Relaxed crystal structures

PtSbTe (P213), relaxed in PBEsol:
{"group": "P2_13", "cell": {"a": 6.543}, "sites": [["Pt", "4a", 0.0041, 0.0041, 0.0041], ["Sb", "4a", 0.6291, 0.6291, 0.6291], ["Te", "4a", 0.3726, 0.3726, 0.3726]]}

PtSbTe (Pbca), relaxed in r2SCAN+rVV10:
{"group": "Pbca", "cell": {"a": 6.581, "b": 6.629, "c": 13.322}, "sites": [["Pt", "8c", -0.0064, 0.1751, 0.1338], ["Sb", "8c", 0.8775, 0.5478, 0.1861], ["Te", "8c", 0.1342, 0.8075, 0.0663]]}
